Relaxed structures from a DFT study of SiBr2Cl2 adsorbed on Si-terminated TaSi2(10-12)

They can include metastable forms and reference structures, such as a clean host or a free molecule. Learned potentials proposed many of the starting structures, and made any amorphous part.

A slab (Br2Cl2Si61Ta27), relaxed in rev-vdW-DF2 with the first 45 atoms held:
92
Lattice="14.3049 0 0 -4.6427 10.6756 0 0 0 27.5" pbc="T T F"
Si 10.787 1.638 6
Si 6.519 2.264 6.038
Si -0.298 5.197 6
Si 9.74 5.822 6.038
Si 2.923 8.755 6
Si -1.344 9.381 6.038
Si 13.721 0.529 6.488
Si 2.636 4.087 6.488
Si 5.857 7.646 6.488
Ta 8.317 0.564 6.88
Si 4.068 1.101 6.86
Ta 11.538 4.123 6.88
Si 7.289 4.66 6.86
Ta 0.454 7.681 6.88
Si 10.509 8.218 6.86
Ta 0.257 3.004 7.31
Ta 3.478 6.563 7.31
Ta 6.698 10.121 7.31
Ta 1.67 0.107 7.74
Ta 4.891 3.665 7.74
Ta 8.112 7.224 7.74
Si 9.069 3.049 7.759
Si -2.015 6.607 7.759
Si 1.205 10.166 7.759
Si 12.182 1.921 8.132
Si 1.098 5.48 8.132
Si 4.319 9.038 8.132
Si 6.761 2.045 8.581
Si 2.493 2.671 8.62
Si 9.981 5.604 8.581
Si 5.714 6.229 8.62
Si -1.103 9.162 8.581
Si 8.935 9.788 8.62
Si 9.695 0.936 9.069
Si -1.389 4.494 9.069
Si 1.831 8.053 9.069
Si 0.042 1.508 9.442
Si 3.263 5.067 9.442
Si 6.483 8.625 9.442
Ta 4.291 0.971 9.461
Ta 7.512 4.53 9.461
Ta 10.733 8.088 9.461
Ta 10.536 3.411 9.891
Ta -0.548 6.97 9.891
Ta 2.672 10.528 9.891
Ta 11.949 0.515 10.299
Si 5.046 3.441 10.313
Ta 0.865 4.073 10.302
Si 8.269 6.999 10.312
Ta 4.085 7.632 10.301
Si -2.817 10.559 10.313
Si 8.178 2.326 10.698
Si 11.399 5.885 10.698
Si 0.316 9.443 10.698
Si 12.777 3.083 11.176
Si 5.92 6.015 11.25
Si 1.693 6.643 11.175
Si 4.913 10.2 11.173
Si 2.701 2.459 11.261
Si 9.143 9.576 11.259
Si 5.65 1.36 11.714
Si 8.868 4.919 11.717
Si -2.215 8.477 11.713
Ta 0.286 1.409 12.024
Ta 3.509 4.969 12.023
Ta 6.728 8.527 12.018
Si 10.401 1.928 12.21
Si -0.681 5.484 12.21
Si 2.54 9.043 12.209
Ta 3.324 0.23 12.388
Ta 6.545 3.789 12.389
Ta 9.765 7.348 12.388
Ta 7.915 0.914 12.841
Ta 11.134 4.472 12.841
Ta 0.049 8.032 12.84
Si 12.204 0.261 12.939
Si 1.126 3.821 12.944
Si 4.352 7.385 12.941
Si 4.157 2.668 13.24
Si 7.357 6.231 13.231
Si -3.707 9.786 13.239
Si 12.755 2.634 13.578
Si 8.866 3.315 13.625
Si 1.678 6.201 13.576
Si -2.216 6.871 13.618
Si 4.91 9.765 13.577
Si 1.005 10.431 13.621
Cl 8.269 10.182 16.494
Br 9.293 6.863 16.568
Br 5.79 7.758 16.646
Si 7.826 8.348 17.28
Cl 7.89 8.469 19.314

A slab (Br2Cl2Si61Ta27), relaxed in rev-vdW-DF2 with the first 45 atoms held:
92
Lattice="14.3049 0 0 -4.6427 10.6756 0 0 0 27.5" pbc="T T F"
Si 10.787 1.638 6
Si 6.519 2.264 6.038
Si -0.298 5.197 6
Si 9.74 5.822 6.038
Si 2.923 8.755 6
Si -1.344 9.381 6.038
Si 13.721 0.529 6.488
Si 2.636 4.087 6.488
Si 5.857 7.646 6.488
Ta 8.317 0.564 6.88
Si 4.068 1.101 6.86
Ta 11.538 4.123 6.88
Si 7.289 4.66 6.86
Ta 0.454 7.681 6.88
Si 10.509 8.218 6.86
Ta 0.257 3.004 7.31
Ta 3.478 6.563 7.31
Ta 6.698 10.121 7.31
Ta 1.67 0.107 7.74
Ta 4.891 3.665 7.74
Ta 8.112 7.224 7.74
Si 9.069 3.049 7.759
Si -2.015 6.607 7.759
Si 1.205 10.166 7.759
Si 12.182 1.921 8.132
Si 1.098 5.48 8.132
Si 4.319 9.038 8.132
Si 6.761 2.045 8.581
Si 2.493 2.671 8.62
Si 9.981 5.604 8.581
Si 5.714 6.229 8.62
Si -1.103 9.162 8.581
Si 8.935 9.788 8.62
Si 9.695 0.936 9.069
Si -1.389 4.494 9.069
Si 1.831 8.053 9.069
Si 0.042 1.508 9.442
Si 3.263 5.067 9.442
Si 6.483 8.625 9.442
Ta 4.291 0.971 9.461
Ta 7.512 4.53 9.461
Ta 10.733 8.088 9.461
Ta 10.536 3.411 9.891
Ta -0.548 6.97 9.891
Ta 2.672 10.528 9.891
Ta 11.95 0.515 10.302
Si 5.046 3.442 10.312
Ta 0.865 4.072 10.302
Si 8.267 7 10.312
Ta 4.086 7.632 10.299
Si -2.817 10.559 10.312
Si 8.179 2.325 10.697
Si 11.4 5.884 10.698
Si 0.315 9.442 10.697
Si 12.777 3.084 11.175
Si 1.692 6.642 11.172
Si 4.914 10.198 11.168
Si 2.702 2.46 11.261
Si 5.92 6.019 11.262
Si 9.143 9.576 11.259
Si 5.648 1.36 11.715
Si 8.871 4.917 11.712
Si -2.215 8.477 11.714
Ta 0.288 1.411 12.023
Ta 3.508 4.97 12.02
Ta 6.729 8.527 12.022
Si 10.403 1.927 12.211
Si -0.68 5.485 12.211
Si 2.539 9.043 12.213
Ta 3.324 0.23 12.388
Ta 6.546 3.788 12.385
Ta 9.766 7.347 12.387
Ta 7.914 0.916 12.839
Ta 11.134 4.473 12.841
Ta 0.05 8.032 12.84
Si 12.209 0.265 12.944
Si 1.127 3.826 12.944
Si 4.341 7.388 12.938
Si 4.158 2.67 13.241
Si 7.384 6.225 13.237
Si -3.709 9.785 13.24
Si 12.762 2.644 13.578
Si 8.864 3.316 13.623
Si 1.689 6.21 13.575
Si -2.217 6.873 13.621
Si 4.915 9.778 13.57
Si 1.002 10.433 13.623
Br 4.757 5.349 16.385
Cl 6.445 8.369 16.594
Br 2.979 8.477 16.71
Si 4.798 7.365 17.283
Cl 4.913 7.223 19.313

A slab (Br2Cl2Si61Ta27), relaxed in rev-vdW-DF2 with the first 45 atoms held:
92
Lattice="14.3049 0 0 -4.6427 10.6756 0 0 0 27.5" pbc="T T F"
Si 10.787 1.638 6
Si 6.519 2.264 6.038
Si -0.298 5.197 6
Si 9.74 5.822 6.038
Si 2.923 8.755 6
Si -1.344 9.381 6.038
Si 13.721 0.529 6.488
Si 2.636 4.087 6.488
Si 5.857 7.646 6.488
Ta 8.317 0.564 6.88
Si 4.068 1.101 6.86
Ta 11.538 4.123 6.88
Si 7.289 4.66 6.86
Ta 0.454 7.681 6.88
Si 10.509 8.218 6.86
Ta 0.257 3.004 7.31
Ta 3.478 6.563 7.31
Ta 6.698 10.121 7.31
Ta 1.67 0.107 7.74
Ta 4.891 3.665 7.74
Ta 8.112 7.224 7.74
Si 9.069 3.049 7.759
Si -2.015 6.607 7.759
Si 1.205 10.166 7.759
Si 12.182 1.921 8.132
Si 1.098 5.48 8.132
Si 4.319 9.038 8.132
Si 6.761 2.045 8.581
Si 2.493 2.671 8.62
Si 9.981 5.604 8.581
Si 5.714 6.229 8.62
Si -1.103 9.162 8.581
Si 8.935 9.788 8.62
Si 9.695 0.936 9.069
Si -1.389 4.494 9.069
Si 1.831 8.053 9.069
Si 0.042 1.508 9.442
Si 3.263 5.067 9.442
Si 6.483 8.625 9.442
Ta 4.291 0.971 9.461
Ta 7.512 4.53 9.461
Ta 10.733 8.088 9.461
Ta 10.536 3.411 9.891
Ta -0.548 6.97 9.891
Ta 2.672 10.528 9.891
Ta 11.949 0.514 10.302
Si 5.047 3.442 10.312
Ta 0.865 4.073 10.299
Si 8.267 7.001 10.313
Ta 4.086 7.632 10.302
Si -2.817 10.559 10.313
Si 8.18 2.325 10.697
Si 11.398 5.885 10.697
Si 0.315 9.442 10.697
Si 12.777 3.083 11.167
Si 1.693 6.64 11.172
Si 4.914 10.201 11.175
Si 2.699 2.46 11.264
Si 5.921 6.017 11.259
Si 9.144 9.576 11.261
Si 5.652 1.358 11.711
Si 8.87 4.919 11.714
Si -2.216 8.477 11.716
Ta 0.287 1.411 12.021
Ta 3.508 4.969 12.024
Ta 6.729 8.528 12.023
Si 10.402 1.925 12.208
Si -0.682 5.484 12.213
Si 2.54 9.043 12.211
Ta 3.326 0.229 12.385
Ta 6.547 3.788 12.387
Ta 9.765 7.348 12.389
Ta 7.914 0.915 12.841
Ta 11.135 4.473 12.836
Ta 0.05 8.031 12.84
Si 12.211 0.265 12.944
Si 1.119 3.824 12.939
Si 4.348 7.383 12.943
Si 4.17 2.668 13.233
Si 7.377 6.226 13.238
Si -3.708 9.79 13.244
Si 12.764 2.647 13.565
Si 8.869 3.314 13.621
Si 1.687 6.209 13.574
Si -2.219 6.873 13.623
Si 4.899 9.76 13.578
Si 1.001 10.432 13.622
Br 2.314 2.305 16.38
Br -0.18 4.903 16.682
Cl 13.277 1.534 16.866
Si 0.426 2.891 17.365
Cl 0.654 2.891 19.391

A slab (Br2Cl2Si61Ta27), relaxed in rev-vdW-DF2 with the first 45 atoms held:
92
Lattice="14.3049 0 0 -4.6427 10.6756 0 0 0 27.5" pbc="T T F"
Si 10.787 1.638 6
Si 6.519 2.264 6.038
Si -0.298 5.197 6
Si 9.74 5.822 6.038
Si 2.923 8.755 6
Si -1.344 9.381 6.038
Si 13.721 0.529 6.488
Si 2.636 4.087 6.488
Si 5.857 7.646 6.488
Ta 8.317 0.564 6.88
Si 4.068 1.101 6.86
Ta 11.538 4.123 6.88
Si 7.289 4.66 6.86
Ta 0.454 7.681 6.88
Si 10.509 8.218 6.86
Ta 0.257 3.004 7.31
Ta 3.478 6.563 7.31
Ta 6.698 10.121 7.31
Ta 1.67 0.107 7.74
Ta 4.891 3.665 7.74
Ta 8.112 7.224 7.74
Si 9.069 3.049 7.759
Si -2.015 6.607 7.759
Si 1.205 10.166 7.759
Si 12.182 1.921 8.132
Si 1.098 5.48 8.132
Si 4.319 9.038 8.132
Si 6.761 2.045 8.581
Si 2.493 2.671 8.62
Si 9.981 5.604 8.581
Si 5.714 6.229 8.62
Si -1.103 9.162 8.581
Si 8.935 9.788 8.62
Si 9.695 0.936 9.069
Si -1.389 4.494 9.069
Si 1.831 8.053 9.069
Si 0.042 1.508 9.442
Si 3.263 5.067 9.442
Si 6.483 8.625 9.442
Ta 4.291 0.971 9.461
Ta 7.512 4.53 9.461
Ta 10.733 8.088 9.461
Ta 10.536 3.411 9.891
Ta -0.548 6.97 9.891
Ta 2.672 10.528 9.891
Ta 11.95 0.515 10.302
Si 5.046 3.442 10.312
Ta 0.865 4.072 10.302
Si 8.268 6.999 10.312
Ta 4.086 7.632 10.3
Si -2.816 10.559 10.312
Si 8.178 2.325 10.697
Si 11.4 5.884 10.698
Si 0.315 9.443 10.697
Si 12.777 3.084 11.175
Si 1.693 6.642 11.172
Si 4.914 10.198 11.168
Si 2.702 2.46 11.261
Si 5.921 6.018 11.262
Si 9.143 9.576 11.259
Si 5.648 1.361 11.715
Si 8.871 4.917 11.712
Si -2.215 8.478 11.715
Ta 0.288 1.411 12.023
Ta 3.508 4.97 12.021
Ta 6.729 8.527 12.021
Si 10.403 1.927 12.21
Si -0.68 5.485 12.211
Si 2.539 9.043 12.212
Ta 3.324 0.231 12.388
Ta 6.546 3.788 12.386
Ta 9.765 7.347 12.387
Ta 7.914 0.916 12.839
Ta 11.134 4.473 12.841
Ta 0.05 8.032 12.839
Si 12.209 0.265 12.944
Si 1.126 3.825 12.944
Si 4.343 7.389 12.938
Si 4.158 2.671 13.241
Si 7.383 6.225 13.238
Si -3.71 9.785 13.241
Si 12.762 2.644 13.578
Si 8.864 3.315 13.623
Si 1.687 6.208 13.575
Si -2.217 6.873 13.621
Si 4.917 9.778 13.571
Si 1.003 10.433 13.623
Cl 4.849 5.555 16.37
Br 6.581 8.549 16.594
Br 2.968 8.448 16.703
Si 4.82 7.389 17.267
Cl 4.897 7.153 19.29

A slab (Br2Cl2Si61Ta27), relaxed in rev-vdW-DF2 with the first 45 atoms held:
92
Lattice="14.3049 0 0 -4.6427 10.6756 0 0 0 27.5" pbc="T T F"
Si 10.787 1.638 6
Si 6.519 2.264 6.038
Si -0.298 5.197 6
Si 9.74 5.822 6.038
Si 2.923 8.755 6
Si -1.344 9.381 6.038
Si 13.721 0.529 6.488
Si 2.636 4.087 6.488
Si 5.857 7.646 6.488
Ta 8.317 0.564 6.88
Si 4.068 1.101 6.86
Ta 11.538 4.123 6.88
Si 7.289 4.66 6.86
Ta 0.454 7.681 6.88
Si 10.509 8.218 6.86
Ta 0.257 3.004 7.31
Ta 3.478 6.563 7.31
Ta 6.698 10.121 7.31
Ta 1.67 0.107 7.74
Ta 4.891 3.665 7.74
Ta 8.112 7.224 7.74
Si 9.069 3.049 7.759
Si -2.015 6.607 7.759
Si 1.205 10.166 7.759
Si 12.182 1.921 8.132
Si 1.098 5.48 8.132
Si 4.319 9.038 8.132
Si 6.761 2.045 8.581
Si 2.493 2.671 8.62
Si 9.981 5.604 8.581
Si 5.714 6.229 8.62
Si -1.103 9.162 8.581
Si 8.935 9.788 8.62
Si 9.695 0.936 9.069
Si -1.389 4.494 9.069
Si 1.831 8.053 9.069
Si 0.042 1.508 9.442
Si 3.263 5.067 9.442
Si 6.483 8.625 9.442
Ta 4.291 0.971 9.461
Ta 7.512 4.53 9.461
Ta 10.733 8.088 9.461
Ta 10.536 3.411 9.891
Ta -0.548 6.97 9.891
Ta 2.672 10.528 9.891
Ta 11.949 0.515 10.299
Si 5.046 3.441 10.313
Ta 0.865 4.073 10.302
Si 8.269 6.999 10.312
Ta 4.084 7.632 10.301
Si -2.817 10.559 10.313
Si 8.178 2.325 10.698
Si 11.399 5.885 10.698
Si 0.316 9.443 10.698
Si 12.777 3.083 11.176
Si 5.919 6.015 11.249
Si 1.693 6.643 11.175
Si 4.913 10.2 11.173
Si 2.701 2.459 11.261
Si 9.143 9.576 11.259
Si 5.65 1.36 11.714
Si 8.869 4.918 11.717
Si -2.215 8.477 11.714
Ta 0.286 1.409 12.024
Ta 3.508 4.969 12.023
Ta 6.728 8.527 12.018
Si 10.401 1.927 12.21
Si -0.681 5.484 12.21
Si 2.54 9.043 12.209
Ta 3.324 0.23 12.388
Ta 6.545 3.789 12.389
Ta 9.765 7.348 12.387
Ta 7.915 0.914 12.841
Ta 11.134 4.472 12.84
Ta 0.049 8.032 12.84
Si 12.204 0.261 12.939
Si 1.126 3.822 12.944
Si 4.352 7.385 12.94
Si 4.157 2.668 13.24
Si 7.357 6.231 13.23
Si -3.708 9.785 13.24
Si 12.755 2.635 13.579
Si 8.866 3.315 13.625
Si 1.678 6.201 13.577
Si -2.217 6.871 13.618
Si 4.91 9.764 13.578
Si 1.004 10.431 13.621
Cl 8.142 10.069 16.498
Br 9.256 6.779 16.581
Br 5.728 7.579 16.634
Si 7.743 8.223 17.282
Cl 7.788 8.346 19.317
